Relaxed crystal structures

SrRh2Ga5 (Immm), relaxed in r2SCAN:
{"group": "Immm", "cell": {"a": 4.068, "b": 7.088, "c": 10.269}, "sites": [["Sr", "2a", 0, 0, 0], ["Rh", "4j", 0.5, 0, 0.2688], ["Ga", "2d", 0.5, 0, 0.5], ["Ga", "8l", 0, 0.1952, 0.3486]]}

Er3Rh3Ga8 (Immm), relaxed in r2SCAN:
{"group": "Immm", "cell": {"a": 4.143, "b": 9.688, "c": 12.226}, "sites": [["Er", "2a", 0, 0, 0], ["Er", "4i", 0, 0, 0.3315], ["Rh", "2d", 0.5, 0, 0.5], ["Rh", "4h", 0, 0.2228, 0.5], ["Ga", "8l", 0, 0.2824, 0.1227], ["Ga", "8l", 0, 0.3703, 0.3293]]}

BaRh2Ga2 (I4/mmm), relaxed in r2SCAN:
{"group": "I4/mmm", "cell": {"a": 4.297, "c": 10.976}, "sites": [["Ba", "2a", 0, 0, 0], ["Ga", "4d", 0, 0.5, 0.25], ["Rh", "4e", 0, 0, 0.3718]]}

Na3Rh4Ga4 (I-43m), relaxed in r2SCAN:
{"group": "I-43m", "cell": {"a": 7.558}, "sites": [["Na", "6b", 0, 0.5, 0.5], ["Rh", "8c", 0.1279, 0.1279, 0.1279], ["Ga", "8c", 0.3091, 0.3091, 0.3091]]}

BaRh2Ga2 (I4/mmm), no spin, relaxed in r2SCAN:
{"group": "I4/mmm", "cell": {"a": 4.423, "c": 10.592}, "sites": [["Ba", "2a", 0, 0, 0], ["Rh", "4d", 0, 0.5, 0.25], ["Ga", "4e", 0, 0, 0.3538]]}
